Relaxed structures: Fm-3m TiC(100) on Fm-3m Li3Sb(110)

10 cells of TiC(100) on 3 of Li3Sb(110), with [01-3] along [001]; the film is strained by +1.2% and −4.6% in the plane and +1.0% along its normal. The learned potential PET-MAD placed the film on the substrate, for up to three pairs of terminations. DFT then relaxed up to 6 Å on each side of the interface, with the rest of the substrate held and the rest of the film rigid, and the same atoms of each slab alone.

The interface (60 C, 90 Li, 30 Sb and 60 Ti atoms), relaxed in r2SCAN+rVV10:
240
Lattice="0 6.5257 0 -13.8431 0 0 0 0 48" pbc="T T F"
Li -13.837 1.407 6.999
Li -9.223 1.407 6.999
Li -4.608 1.407 6.999
Li -13.837 5.12 7.006
Li -9.222 5.12 7.006
Li -4.608 5.12 7.006
Sb -11.531 0.004 7.059
Sb -6.916 0.004 7.059
Sb -2.302 0.004 7.059
Li -11.529 3.261 7.329
Li -6.914 3.261 7.329
Li -2.3 3.261 7.329
Sb -9.227 3.265 9.233
Sb -4.613 3.265 9.233
Sb 0.001 3.265 9.233
Li -9.232 0 9.341
Li -4.617 0 9.341
Li -0.003 0 9.341
Li -11.535 1.572 9.36
Li -6.92 1.572 9.36
Li -2.306 1.572 9.36
Li -11.535 4.956 9.358
Li -6.921 4.956 9.358
Li -2.307 4.956 9.358
Sb -11.536 0 11.625
Sb -6.922 0 11.625
Sb -2.307 0 11.625
Li -9.229 1.631 11.625
Li -4.614 1.631 11.625
Li 0 1.631 11.625
Li -11.536 3.263 11.625
Li -6.922 3.263 11.625
Li -2.307 3.263 11.625
Li -9.229 4.894 11.625
Li -4.614 4.894 11.625
Li 0 4.894 11.625
Li -9.229 0 13.932
Li -4.614 0 13.932
Li 0 0 13.932
Li -11.536 1.631 13.932
Li -6.922 1.631 13.932
Li -2.307 1.631 13.932
Sb -9.229 3.263 13.932
Sb -4.614 3.263 13.932
Sb 0 3.263 13.932
Li -11.536 4.894 13.932
Li -6.922 4.894 13.932
Li -2.307 4.894 13.932
Sb -11.536 0 16.239
Sb -6.922 0 16.239
Sb -2.307 0 16.239
Li -9.229 1.631 16.239
Li -4.614 1.631 16.239
Li 0 1.631 16.239
Li -11.536 3.263 16.239
Li -6.922 3.263 16.239
Li -2.307 3.263 16.239
Li -9.229 4.894 16.239
Li -4.614 4.894 16.239
Li 0 4.894 16.239
Li -9.229 0 18.546
Li -4.614 0 18.546
Li 0 0 18.546
Li -11.536 1.631 18.546
Li -6.922 1.631 18.546
Li -2.307 1.631 18.546
Sb -9.229 3.263 18.546
Sb -4.614 3.263 18.546
Sb 0 3.263 18.546
Li -11.536 4.894 18.546
Li -6.922 4.894 18.546
Li -2.307 4.894 18.546
Sb -11.536 0 20.854
Sb -6.922 0 20.854
Sb -2.307 0 20.854
Li -9.229 1.631 20.854
Li -4.614 1.631 20.854
Li 0 1.631 20.854
Li -11.536 3.263 20.854
Li -6.922 3.263 20.854
Li -2.307 3.263 20.854
Li -9.229 4.894 20.854
Li -4.614 4.894 20.854
Li 0 4.894 20.854
Li -9.229 0 23.161
Li -4.614 0 23.161
Li 0 0 23.161
Li -11.536 1.631 23.161
Li -6.922 1.631 23.161
Li -2.307 1.631 23.161
Sb -9.229 3.263 23.161
Sb -4.614 3.263 23.161
Sb 0 3.263 23.161
Li -11.536 4.894 23.161
Li -6.922 4.894 23.161
Li -2.307 4.894 23.161
Li -11.295 3.05 25.232
Li -9.272 5.071 25.284
Sb -11.59 0.115 25.438
Li -9.188 1.429 25.392
Li -7.155 3.255 25.373
Li -0.002 5.031 25.429
Sb -2.311 0.008 25.467
Li -4.638 1.499 25.451
Li -0.021 1.63 25.468
Li -4.644 4.923 25.519
Sb -6.913 6.453 25.538
Li -2.337 3.278 25.574
Sb -9.29 3.325 27.15
Li -11.466 4.756 27.281
Li -13.123 0.047 27.938
Li -7.749 1.459 27.95
Li -1.889 1.477 27.94
Sb -4.515 2.849 27.927
Sb -0.069 3.705 27.915
Li -2.696 5.127 27.945
Li -5.379 0.135 27.958
Li -6.946 4.24 28.042
Li -9.39 5.834 28.042
Li -11.439 2.196 28.07
C -12.594 0.065 30.011
C -8.429 1.349 30.046
C -5.682 0.067 30.06
C -1.55 1.353 30.065
C -11.225 2.659 30.126
C -4.3 2.685 30.139
Ti -9.143 3.333 30.111
C -7.061 4.001 30.119
C -0.139 3.967 30.133
C -9.835 5.305 30.083
C -2.897 5.292 30.068
Ti -13.283 1.992 30.246
Ti -2.221 3.325 30.234
Ti -11.899 4.626 30.242
Ti -4.999 4.661 30.243
Ti -10.521 0.707 30.281
Ti -3.594 0.706 30.251
Ti -6.372 2.035 30.265
Ti -0.856 5.943 30.252
Ti -7.736 5.953 30.299
C -10.523 0.714 32.317
C -3.606 0.718 32.302
C -13.297 2.015 32.308
C -6.371 2.026 32.312
C -9.14 3.326 32.296
C -2.218 3.325 32.297
C -11.91 4.632 32.296
C -4.983 4.636 32.311
C -7.753 5.942 32.326
C -0.832 5.933 32.298
Ti -12.6 0.059 32.385
Ti -5.678 0.067 32.388
Ti -8.451 1.383 32.372
Ti -1.524 1.369 32.373
Ti -11.2 2.674 32.355
Ti -4.299 2.679 32.375
Ti -7.08 3.978 32.366
Ti -0.14 3.973 32.372
Ti -9.828 5.274 32.363
Ti -2.917 5.282 32.374
C -12.601 0.063 34.49
C -5.679 0.064 34.496
Ti -10.523 0.715 34.519
Ti -3.601 0.715 34.525
C -8.45 1.37 34.495
C -1.529 1.366 34.494
Ti -13.289 2.021 34.522
Ti -6.375 2.025 34.525
C -11.218 2.675 34.499
C -4.295 2.675 34.491
Ti -9.142 3.328 34.515
Ti -2.219 3.326 34.522
C -7.063 3.979 34.501
C -0.142 3.976 34.487
Ti -11.904 4.628 34.522
Ti -4.991 4.632 34.523
C -9.833 5.282 34.495
C -2.908 5.285 34.495
Ti -7.758 5.938 34.522
Ti -0.837 5.938 34.524
Ti -12.601 0.064 36.678
Ti -5.68 0.064 36.678
C -10.525 0.715 36.69
C -3.603 0.715 36.69
Ti -8.448 1.369 36.678
Ti -1.527 1.369 36.678
C -13.293 2.021 36.69
C -6.372 2.021 36.69
Ti -11.217 2.674 36.678
Ti -4.295 2.674 36.678
C -9.14 3.326 36.69
C -2.219 3.326 36.69
Ti -7.064 3.979 36.678
Ti -0.142 3.979 36.678
C -11.909 4.631 36.69
C -4.987 4.631 36.69
Ti -9.833 5.285 36.678
Ti -2.911 5.285 36.678
C -7.756 5.936 36.69
C -0.835 5.936 36.69
Ti -10.524 0.717 38.838
Ti -3.603 0.717 38.838
Ti -13.293 2.022 38.838
Ti -6.371 2.022 38.838
Ti -9.14 3.327 38.838
Ti -2.219 3.327 38.838
Ti -11.909 4.633 38.838
Ti -4.987 4.633 38.838
Ti -7.756 5.938 38.838
Ti -0.834 5.938 38.838
C -12.603 0.063 38.86
C -5.681 0.063 38.86
C -8.45 1.368 38.86
C -1.528 1.368 38.86
C -11.219 2.674 38.86
C -4.297 2.674 38.86
C -7.066 3.979 38.86
C -0.144 3.979 38.86
C -9.834 5.284 38.86
C -2.913 5.284 38.86
Ti -12.601 0.064 40.949
Ti -5.68 0.064 40.949
Ti -8.449 1.369 40.949
Ti -1.527 1.369 40.949
Ti -11.217 2.674 40.949
Ti -4.296 2.674 40.949
Ti -7.064 3.979 40.949
Ti -0.143 3.979 40.949
Ti -9.833 5.285 40.949
Ti -2.911 5.285 40.949
C -10.525 0.717 41.057
C -3.603 0.717 41.057
C -13.293 2.022 41.057
C -6.372 2.022 41.057
C -9.14 3.327 41.057
C -2.219 3.327 41.057
C -11.909 4.632 41.057
C -4.987 4.632 41.057
C -7.756 5.937 41.057
C -0.835 5.937 41.057

The strained slab of Fm-3m TiC(100) alone (60 C and 60 Ti atoms), relaxed in r2SCAN+rVV10:
120
Lattice="0 6.5257 0 -13.8431 0 0 0 0 24" pbc="T T F"
C -12.603 0.058 6.519
C -5.681 0.058 6.519
C -8.45 1.364 6.519
C -1.528 1.364 6.519
C -11.218 2.669 6.519
C -4.297 2.669 6.519
C -7.066 3.974 6.519
C -0.144 3.974 6.519
C -9.834 5.279 6.519
C -2.913 5.279 6.519
Ti -10.526 0.711 6.63
Ti -3.605 0.711 6.63
Ti -13.295 2.016 6.63
Ti -6.373 2.016 6.63
Ti -9.142 3.321 6.63
Ti -2.22 3.321 6.63
Ti -11.91 4.626 6.63
Ti -4.989 4.626 6.63
Ti -7.758 5.931 6.63
Ti -0.836 5.931 6.63
C -10.526 0.711 8.723
C -3.604 0.711 8.723
C -13.295 2.016 8.723
C -6.373 2.016 8.723
C -9.142 3.321 8.723
C -2.22 3.321 8.723
C -11.91 4.626 8.723
C -4.989 4.626 8.723
C -7.758 5.931 8.723
C -0.836 5.931 8.723
Ti -12.602 0.058 8.76
Ti -5.681 0.058 8.76
Ti -8.45 1.363 8.76
Ti -1.528 1.363 8.76
Ti -11.218 2.669 8.76
Ti -4.297 2.669 8.76
Ti -7.065 3.974 8.76
Ti -0.144 3.974 8.76
Ti -9.834 5.279 8.76
Ti -2.912 5.279 8.76
C -12.602 0.058 10.901
C -5.681 0.058 10.901
Ti -10.526 0.71 10.92
Ti -3.604 0.71 10.92
C -8.45 1.363 10.901
C -1.528 1.363 10.901
Ti -13.295 2.016 10.92
Ti -6.373 2.016 10.92
C -11.218 2.668 10.901
C -4.297 2.668 10.901
Ti -9.142 3.321 10.92
Ti -2.22 3.321 10.92
C -7.065 3.973 10.901
C -0.144 3.973 10.901
Ti -11.91 4.626 10.92
Ti -4.989 4.626 10.92
C -9.834 5.278 10.901
C -2.912 5.278 10.901
Ti -7.757 5.931 10.92
Ti -0.836 5.931 10.92
Ti -12.602 0.058 13.085
Ti -5.681 0.058 13.085
C -10.526 0.71 13.096
C -3.604 0.71 13.096
Ti -8.449 1.363 13.085
Ti -1.528 1.363 13.085
C -13.295 2.015 13.096
C -6.373 2.015 13.096
Ti -11.218 2.668 13.085
Ti -4.296 2.668 13.085
C -9.142 3.32 13.096
C -2.22 3.32 13.096
Ti -7.065 3.974 13.085
Ti -0.144 3.974 13.085
C -11.91 4.625 13.096
C -4.989 4.625 13.096
Ti -9.834 5.279 13.085
Ti -2.912 5.279 13.085
C -7.757 5.93 13.096
C -0.836 5.93 13.096
Ti -10.525 0.712 15.245
Ti -3.604 0.712 15.245
Ti -13.294 2.017 15.245
Ti -6.373 2.017 15.245
Ti -9.141 3.322 15.245
Ti -2.22 3.322 15.245
Ti -11.91 4.627 15.245
Ti -4.988 4.627 15.245
Ti -7.757 5.932 15.245
Ti -0.835 5.932 15.245
C -12.604 0.058 15.267
C -5.683 0.058 15.267
C -8.451 1.363 15.267
C -1.53 1.363 15.267
C -11.22 2.668 15.267
C -4.298 2.668 15.267
C -7.067 3.973 15.267
C -0.145 3.973 15.267
C -9.835 5.278 15.267
C -2.914 5.278 15.267
Ti -12.603 0.058 17.355
Ti -5.681 0.058 17.355
Ti -8.45 1.363 17.355
Ti -1.528 1.363 17.355
Ti -11.218 2.669 17.355
Ti -4.297 2.669 17.355
Ti -7.065 3.974 17.355
Ti -0.144 3.974 17.355
Ti -9.834 5.279 17.355
Ti -2.913 5.279 17.355
C -10.526 0.711 17.463
C -3.604 0.711 17.463
C -13.295 2.016 17.463
C -6.373 2.016 17.463
C -9.142 3.321 17.463
C -2.22 3.321 17.463
C -11.91 4.627 17.463
C -4.989 4.627 17.463
C -7.757 5.932 17.463
C -0.836 5.932 17.463
